Relaxed structures: amorphous In50Zn20Ge15Si15 oxide

A learned potential made each cell by melting and quenching, and DFT then relaxed it at 0 K.

A cell of the glass, with its volume free (Ge6In20O62Si6Zn8), relaxed in r2SCAN+rVV10:
102
Lattice="10.9231 0 0 0 10.9231 0 0 0 10.9231" pbc="T T T"
In 0.398 4.305 0.224
O 7.436 4.967 0.29
O 5.426 7.132 0.273
O 9.53 0.252 0.457
O 7.135 1.892 0.467
O 9.83 2.84 0.498
Ge 8.777 6.091 0.487
Zn 5.256 2.407 0.809
Zn 9.248 9.167 0.786
O 0.157 8.713 1.018
In 3.179 5.361 1.06
Si 9.865 1.499 1.426
O 7.386 9.648 1.355
O 10.155 5.619 1.489
O 4.834 4.11 1.689
O 1.7 4.016 1.818
O 5.233 0.65 1.931
O 2.958 7.213 1.936
O 0.478 1.462 1.973
In 6.418 7.784 1.955
O 2.478 10.588 2.029
O 8.274 6.909 2.116
Zn 1.262 8.184 2.451
Ge 4.113 10.438 2.641
In 7.198 0.242 2.818
O 8.899 1.48 2.754
O 4.811 8.829 2.792
Si 1.461 0.598 2.964
Si 5.536 4.549 3.148
O 5.344 6.233 3.134
O 7.056 4.053 3.179
Ge 9.569 6.173 3.276
O 0.098 7.121 3.638
Ge 3.743 7.261 3.584
O 2.285 1.768 3.748
In 0.913 3.479 3.709
O 9.867 4.519 3.881
O 0.559 10.519 3.851
O 2.805 5.772 4.085
O 2.431 8.485 4.153
O 7.839 9.591 4.234
O 4.601 3.914 4.334
In 8.358 2.966 4.352
O 4.108 10.875 4.353
O 6.61 1.295 4.516
O 8.578 6.91 4.655
In 4.439 1.947 4.781
O 10.411 2.3 5.073
O 4.537 7.647 5.234
Si 8.491 8.429 5.201
In 10.305 0.196 5.416
In 0.824 7.841 5.482
O 1.856 3.724 5.637
Ge 2.863 5.178 5.72
O 9.963 8.952 5.745
In 3.663 9.442 5.779
Zn 6.752 10.606 5.81
O 6.612 5.022 5.934
In 5.901 6.803 6.449
O 7.397 8.409 6.443
O 7.986 2.801 6.469
O 8.528 0.273 6.589
O 1.779 6.346 6.55
O 1.807 9.412 6.669
O 4.506 2.239 6.822
O 5.208 10.189 6.897
Zn 8.148 4.708 6.986
O 0.487 0.843 7.127
In 0.429 2.959 7.056
Zn 5.575 3.78 7.053
O 4.036 5.243 7.059
O 10.158 4.633 7.287
Si 8.164 1.57 7.512
O 8.633 6.464 7.887
Ge 1.493 10.564 7.971
In 4.813 0.79 8.353
Si 10.006 5.795 8.42
O 6.907 1.268 8.482
O 0.238 6.888 8.549
O 5.921 7.27 8.527
O 9.354 1.981 8.618
O 6.857 4.16 8.635
In 2.36 5.88 8.618
In 7.872 8.228 8.558
O 2.772 0.509 8.669
O 1.459 3.749 8.833
O 2.739 7.962 9.129
O 0.405 9.881 9.163
O 8.388 9.976 9.339
Zn 9.933 0.246 9.426
Zn 3.076 3.02 9.39
In 4.571 8.393 9.798
O 3.867 4.992 9.944
O 9.692 5.042 9.87
In 5.871 5.504 9.885
O 5.234 10.255 9.916
O 4.556 2.181 9.978
In 8.124 3.215 10.099
In 0.9 8.042 10.19
In 7.033 0.052 10.515
O 8.732 7.592 10.498
O 1.541 5.999 10.676

A cell of the glass, with its volume free (Ge6In20O62Si6Zn8), relaxed in r2SCAN+rVV10:
102
Lattice="10.9901 0 0 0 10.9901 0 0 0 10.9901" pbc="T T T"
O 8.705 4.278 0.275
In 9.251 10.347 0.271
O 0.329 9.9 0.352
O 7.607 1.746 0.535
O 4.044 10.629 0.481
Ge 7.214 3.418 0.703
O 1.216 1.43 0.92
O 3.706 3.164 0.932
O 5.622 6.462 0.984
In 7.46 7.533 1.165
O 2.601 8.278 1.184
O 0.275 6.49 1.529
Ge 2.149 2.722 1.65
O 1.268 4.21 1.714
In 10.123 4.823 1.658
O 9.116 8.716 1.679
In 4.904 4.75 1.849
In 0.261 8.484 1.831
O 9.443 0.303 2.137
O 6.31 9.043 2.108
In 4.257 9.357 2.175
O 6.654 3.655 2.357
Zn 8.45 1.934 2.489
O 8.404 6.06 2.478
In 0.314 0.759 2.91
O 9.905 3.166 2.881
Zn 7.913 9.955 2.865
In 1.653 5.867 2.995
O 7.027 0.787 3.263
O 2.052 2.037 3.278
O 3.639 5.489 3.29
O 1.418 9.992 3.257
O 4.52 10.748 3.822
O 0.765 7.631 3.851
O 3.353 8.299 3.929
Si 7.858 6.179 3.993
O 6.285 5.681 4.07
Si 5.692 0.841 4.171
O 4.985 2.323 4.265
Si 1.785 8.789 4.299
Zn 6.4 3.67 4.496
O 7.819 7.73 4.477
O 8.822 9.995 4.637
O 10.514 1.186 4.806
Zn 3.159 1.874 4.845
O 0.874 5.143 4.847
In 4.557 6.642 4.797
In 10.8 3.225 4.861
O 8.794 5.429 5.062
O 8.01 2.842 5.176
In 8.508 0.882 5.41
Si 8.636 8.671 5.521
Zn 3.859 9.829 5.593
O 6.304 0.485 5.67
O 1.763 2.733 5.879
O 1.912 9.095 5.888
O 5.072 8.306 5.995
O 10.045 8.13 6.101
O 3.807 5.31 6.265
In 10.458 6.087 6.263
O 3.427 0.542 6.401
Zn 2.005 4.588 6.401
O 6.212 4.45 6.525
O 10.338 3.986 6.751
In 8.254 4.13 6.82
O 7.614 8.983 6.765
Si 6.079 8.601 7.247
Si 4.786 4.428 7.258
In 5.254 0.928 7.382
O 8.582 0.831 7.49
O 4.311 2.863 7.496
In 1.972 1.739 7.626
In 0.794 8.861 7.665
O 0.568 0.128 7.822
O 0.939 6.702 7.752
O 8.986 6.079 7.975
O 5.458 9.882 8.04
O 6.395 7.339 8.179
Ge 9.876 0.048 8.362
O 1.848 4.103 8.358
O 9.874 9.263 8.635
O 4.633 4.939 8.79
Zn 8.332 7.957 8.794
O 8.123 3.691 8.869
Ge 1.179 5.526 9.105
O 5.895 1.288 9.345
O 2.881 1.398 9.426
O 2.116 9.114 9.351
Zn 7.866 1.814 9.466
Ge 8.943 5.15 9.563
In 4.364 2.859 9.831
O 9.589 0.874 9.877
In 5.706 6.305 9.88
O 10.686 5.201 10.021
O 4.588 8.127 10.11
O 2.367 6.272 10.181
In 5.619 10.137 10.187
O 7.937 6.534 10.261
O 7.538 9.353 10.36
Ge 2.88 7.938 10.456
In 2.048 10.905 10.685
O 5.884 4.048 10.76

A cell of the glass, with its volume free (Ge6In20O62Si6Zn8), relaxed in r2SCAN+rVV10:
102
Lattice="10.8477 0 0 0 10.8477 0 0 0 10.8477" pbc="T T T"
Ge 7.035 5.214 0.07
In 7.085 1.651 0.215
Si 9.961 3.945 0.275
In 7.619 8.429 0.428
O 5.814 9.579 0.374
O 0.164 5.172 0.467
O 9.948 7.828 0.494
O 2.406 0.771 0.578
O 4.401 7.391 0.561
Si 4.347 9.018 0.703
O 2.85 3.435 0.808
O 8.558 4.532 0.939
O 5.185 1.643 0.996
O 5.437 5.057 0.996
O 10.474 2.69 1.117
O 7.358 6.634 1.357
In 10.61 9.673 1.355
O 8.547 9.977 1.571
Zn 4.555 3.43 1.715
Si 4.715 6.336 1.762
In 1.509 2.299 1.97
O 3.285 5.644 2.124
O 7.825 2.199 2.201
O 3.853 9.492 2.193
Zn 4.615 0.43 2.393
O 0.374 0.51 2.547
O 1.014 8.656 2.646
In 8.637 5.819 2.748
Zn 9.5 1.465 2.964
O 5.372 6.993 3.047
O 3.014 1.321 3.285
Si 6.728 2.126 3.418
O 5.388 3.022 3.362
O 1.588 4.026 3.391
Zn 8.218 9.542 3.436
O 6.212 0.572 3.47
Si 2.678 5.255 3.598
In 1.942 10.289 3.596
O 10.393 5.413 3.766
O 8.995 7.73 3.769
In 0.26 7.415 4.137
O 7.396 5.313 4.316
O 2.262 6.658 4.29
In 4.486 8.274 4.322
O 10.558 2.419 4.386
O 8.944 0.171 4.536
O 3.832 4.574 4.5
O 6.562 9.099 4.565
Ge 0.186 4.067 4.778
In 3.888 2.328 4.905
O 7.377 2.375 4.884
O 3.338 9.725 5.012
In 7.215 7.218 5.082
O 0.566 9.661 5.283
In 6.906 0.219 5.495
In 10.58 0.785 5.771
In 7.688 4.136 5.991
O 5.075 7.054 5.956
O 1.944 1.161 6.147
O 1.424 4.319 6.056
O 5.026 0.92 6.23
O 9.74 4.321 6.186
O 0.324 7.132 6.294
In 4.019 5.266 6.436
O 3.897 3.196 6.775
Ge 0.727 8.757 6.805
O 7.792 7.057 7.026
In 3.502 10.543 6.953
O 6.045 4.77 7.172
O 7.71 10.598 7.284
In 0.151 5.319 7.497
O 7.738 2.682 7.584
O 2.278 8.904 7.605
In 2.074 2.583 7.692
O 10.235 9.382 7.714
O 10.439 1.563 7.767
In 5.926 6.906 7.996
In 5.685 2.932 8.233
Zn 8.923 7.984 8.171
O 5.29 9.119 8.153
O 3.895 6.168 8.474
Ge 9.097 2.37 8.603
Ge 6.613 10.228 8.591
O 2.595 0.601 8.814
O 1.357 4.18 8.767
O 10.205 6.642 8.893
Zn 3.026 7.822 9.02
Zn 9.806 10.571 9.131
O 3.895 3.208 9.246
O 5.992 0.915 9.263
O 7.983 9.316 9.432
O 9.65 3.776 9.516
O 7.017 6.53 9.739
O 8.791 1.196 9.911
O 6.77 3.598 10.126
In 2.827 4.86 10.07
O 1.862 6.816 10.234
Si 2.116 10.658 10.17
O 0.576 10.135 10.252
O 3.198 9.385 10.38
Zn 3.787 1.861 10.534
Ge 0.126 6.724 10.473

A cell of the glass, with its volume free (Ge6In20O62Si6Zn8), relaxed in r2SCAN+rVV10:
102
Lattice="11.0039 0 0 0 11.0039 0 0 0 11.0039" pbc="T T T"
O 2.184 1.031 0.129
In 7.007 6.676 0.072
O 1.55 8.9 0.073
In 3.733 8.849 0.224
O 10.879 6.209 0.321
Zn 1.631 6.894 0.261
O 5.534 10.082 0.286
In 0.385 10.61 0.343
O 10.362 1.423 0.472
O 6.985 2.173 0.843
In 4.318 4.801 0.793
Zn 8.495 0.784 0.931
O 3.99 2.789 1.011
O 8.095 9.951 1.094
O 6.308 5.075 1.242
O 2.871 6.063 1.425
Si 2.716 1.834 1.482
O 9.638 4.137 1.501
Si 9.926 5.755 1.543
O 8.542 6.571 1.475
Si 6.585 9.616 1.474
O 6.331 8.019 1.767
In 5.515 1.486 2.073
O 3.401 8.713 2.208
In 10.637 2.388 2.312
O 1.651 2.721 2.327
In 7.667 3.676 2.272
O 0.592 0.011 2.386
O 3.596 0.779 2.408
O 8.74 1.665 2.849
O 6.043 10.508 2.798
O 10.77 6.088 2.914
In 3.01 7.009 3.306
In 6.804 6.671 3.365
O 6.05 2.881 3.575
O 4.83 5.906 3.603
In 4.158 10.006 3.563
O 7.952 5.027 3.847
O 1.025 8.363 3.753
O 9.121 8.316 3.864
Ge 0.882 10.185 3.887
Ge 10.576 7.371 4.077
O 10.354 3.124 4.413
O 2.444 10.65 4.591
O 2.175 5.709 4.779
In 9.197 1.039 4.881
O 3.217 3.092 4.919
In 1.258 3.618 4.856
O 4.019 8.324 4.867
O 10.543 10.467 4.911
Si 6.257 2.627 5.183
O 6.872 7.764 5.16
O 7.646 10.585 5.228
Zn 8.878 4.2 5.298
In 4.168 4.947 5.277
Ge 8.157 8.919 5.264
O 5.36 1.31 5.53
O 7.816 2.467 5.6
O 10.591 6.628 5.655
In 3.2 1.214 5.855
O 1.131 1.641 6.047
O 5.687 3.833 6.167
Ge 3.758 8.764 6.543
Zn 6.172 10.893 6.563
In 1.494 6.358 6.731
O 4.182 10.459 6.726
O 0.92 4.348 6.887
O 2.084 8.35 6.927
O 8.953 8.821 6.875
O 9.867 0.685 7.098
O 8.607 5 7.067
Si 0.431 0.973 7.349
O 3.62 5.524 7.348
In 9.321 6.926 7.406
O 4.82 7.879 7.669
O 3.035 2.524 7.851
O 1.509 10.936 8.017
In 4.949 3.588 8.199
O 6.848 10.224 8.181
Ge 1.578 3.475 8.26
O 0.156 6.924 8.375
O 0.401 2.155 8.545
In 8.866 10.421 8.474
Si 8.185 4.667 8.634
O 6.985 3.631 8.825
Ge 4.179 6.595 8.839
In 1.318 8.874 8.878
O 5.066 1.707 9.135
O 7.935 6.226 9.18
Zn 5.539 9.373 9.174
In 3.226 0.793 9.271
O 9.511 4.137 9.416
O 3.572 9.789 9.371
O 2.657 7.159 9.531
Zn 10.992 5.385 9.617
O 10.5 9.773 9.576
O 8.451 1.022 9.746
O 1.651 4.374 9.708
O 4.668 5.06 9.684
Zn 9.878 2.308 9.826
Zn 6.775 1.838 9.867
O 5.264 7.541 10.159

A cell of the glass, with its volume free (Ge6In20O62Si6Zn8), relaxed in r2SCAN+rVV10:
102
Lattice="11.1109 0 0 0 11.1109 0 0 0 11.1109" pbc="T T T"
O 10.531 1.448 0.097
O 0.925 6.911 0.386
O 9.004 6.745 0.503
O 9.618 10.036 0.628
In 8.458 1.93 0.7
In 1.046 4.881 0.807
O 8.163 4.101 0.988
In 10.447 8.082 1.003
In 5.55 10.228 1.044
O 3.844 0.432 1.113
O 3.933 6.387 1.123
Si 5.558 6.72 1.052
In 2.418 9.991 1.062
O 6.93 0.587 1.22
O 2.67 2.922 1.414
O 5.75 8.244 1.551
O 0.915 0.001 1.938
Zn 1.064 1.857 1.976
O 6.215 5.881 2.307
O 0.226 3.581 2.351
Ge 7.174 4.458 2.429
Si 3.054 6.787 2.439
O 2.523 8.334 2.435
In 4.257 2.353 2.492
O 6.259 2.989 2.457
O 9.07 1.662 2.713
O 1.892 5.687 2.707
In 10.086 10.828 2.678
O 10.618 8.642 3.067
In 7.019 0.696 3.315
O 5.399 10.143 3.271
O 8.251 10.129 3.328
Zn 9.743 3.302 3.512
Zn 5.655 8.262 3.555
O 8.403 4.708 3.658
O 4.122 6.711 3.722
O 5.054 1.393 4.048
In 1.568 3.937 3.973
Zn 1.278 8.717 3.966
O 1.684 1.784 4.105
O 3.595 3.909 4.288
In 8.941 8.717 4.564
O 2.287 10.345 4.608
O 7.086 7.671 4.715
O 10.871 10.985 4.709
Ge 4.383 5.381 4.902
Si 1.26 0.468 4.953
O 5.987 4.637 4.964
O 10.949 3.772 5.096
In 4.353 10.692 5.051
O 7.434 1.391 5.309
In 7.778 5.763 5.443
O 9.71 7.016 5.486
O 1.299 7.429 5.492
O 4.337 8.644 5.602
In 5.561 2.585 5.664
O 6.261 10.339 6.246
O 8.788 10.206 6.268
Si 7.559 0.181 6.424
Si 11.061 7.166 6.423
O 4.255 1.128 6.495
O 8.626 4.184 6.524
O 3.926 5.916 6.466
O 1.206 0.61 6.62
In 6.125 8.34 6.632
Ge 10.376 4.193 6.69
In 2.981 7.795 6.868
In 10.672 10.456 7.129
O 0.058 5.686 7.178
O 7.116 6.68 7.227
O 10.978 8.444 7.397
O 6.022 3.399 7.552
O 2.962 3.277 7.741
O 7.564 0.956 7.831
O 10.362 2.95 7.941
In 2.843 0.931 7.966
O 3.363 9.938 8.212
In 8.087 3.043 8.278
Ge 4.538 3.336 8.528
O 2.178 6.93 8.508
O 5.06 8.029 8.526
Zn 2.519 5.091 8.731
In 6.169 6.047 8.901
O 10.19 11.108 8.978
O 4.52 4.874 9.343
O 8.069 4.968 9.305
Si 4.374 9.3 9.331
Zn 6.364 0.815 9.455
O 4.554 1.843 9.495
O 1.724 1.119 9.734
In 0.321 2.708 9.694
O 5.563 10.257 9.955
O 7.524 2.212 10.059
Zn 1.803 7.858 10.072
O 1.884 3.999 10.22
Ge 10.742 10.844 10.59
O 10.402 4.338 10.714
O 3.521 8.854 10.669
O 0.868 9.542 10.748
Ge 8.875 5.21 10.846
Zn 3.114 1.913 10.882
O 6.34 6.399 10.853

A cell of the glass, with its volume free (Ge6In20O62Si6Zn8), relaxed in r2SCAN+rVV10:
102
Lattice="10.85 0 0 0 10.85 0 0 0 10.85" pbc="T T T"
O 8.675 1.735 0.042
O 4.595 8.832 0.107
In 2.588 1.143 0.371
O 0.481 1.384 0.517
Si 2.526 4.398 0.518
O 10.422 6.404 0.455
Zn 9.036 7.735 0.603
O 9.591 9.707 0.841
O 3.916 5.173 0.95
O 1.778 8.376 0.909
In 7.613 10.824 0.899
O 6.045 1.45 1.275
In 7.774 3.067 1.465
O 6.295 6.556 1.507
O 3.186 10.595 1.716
O 1.49 4.292 1.756
O 3.563 2.443 2.021
In 10.362 0.38 2.18
Zn 10.447 5.38 2.223
Si 2.389 9.288 2.15
O 6.981 9.287 2.341
Si 5.121 2.127 2.412
O 8.787 7.126 2.416
O 8.365 1.175 2.677
O 5.91 3.58 2.686
O 9.11 4.045 2.693
In 4.923 5.447 2.78
Ge 7.105 7.565 2.829
O 1.088 9.796 3.041
O 3.305 8.275 3.08
In 1.992 3.011 3.319
O 0.502 6.61 3.414
O 0.278 1.868 3.46
O 5.082 1.225 3.77
O 5.759 7 3.943
In 10.049 8.13 3.865
Zn 7.684 10.502 3.914
O 9.638 10.175 4.039
O 3.149 4.822 4.073
Zn 4.855 8.793 4.244
In 9.404 2.769 4.341
In 2.146 7.228 4.521
O 8.02 8.016 4.623
O 2.425 1.521 4.904
O 6.099 10.083 4.87
In 0.632 10.698 5.081
Ge 4.161 1.528 5.219
O 4.63 3.207 5.517
O 0.647 8.458 5.506
O 7.72 5.561 5.589
O 7.812 2.481 5.691
O 10.454 4.138 5.681
O 3.733 8.418 5.829
Ge 3.352 4.724 5.899
O 10.391 1.357 6.02
Si 7.736 7.153 5.963
In 6.441 4.015 6.104
O 2.158 6.057 6.223
O 4.863 5.489 6.399
O 4.398 0.755 6.788
In 0.7 2.873 6.924
O 9.106 7.188 6.924
O 6.588 7.818 6.924
In 6.155 10.133 6.855
O 2.626 3.6 7.06
In 9.256 4.96 7.168
Zn 3.091 9.629 7.218
O 8.16 10.225 7.218
O 1.339 10.361 7.153
In 8.729 1.367 7.359
In 0.747 7.477 7.406
In 4.557 7.218 7.474
O 7.439 4.39 7.99
O 9.879 2.93 8.348
O 0.021 5.635 8.342
O 2.606 7.859 8.33
O 4.807 9.433 8.264
In 3.667 2.29 8.431
O 1.635 1.706 8.468
O 7.035 1.8 8.508
In 8.592 8.686 8.506
Si 1 0.196 8.593
O 5.161 3.627 8.744
O 10.612 8.532 8.93
O 10.28 0.514 8.981
Si 6.76 3.289 9.017
O 4.81 6.574 9.494
O 1.793 10.35 9.815
O 4.241 0.827 9.877
Ge 5.072 10.144 9.896
O 7.884 7.495 9.969
O 6.819 10.126 9.979
Ge 10.198 2.115 10.081
Ge 0.129 5.359 10.065
Zn 5.227 4.906 10.347
O 1.921 5.554 10.309
In 3.036 7.495 10.328
O 2.809 3.122 10.413
O 6.91 3.887 10.545
Zn 0.349 9.229 10.639
O 10.483 3.807 10.663
Zn 6.137 7.564 10.681
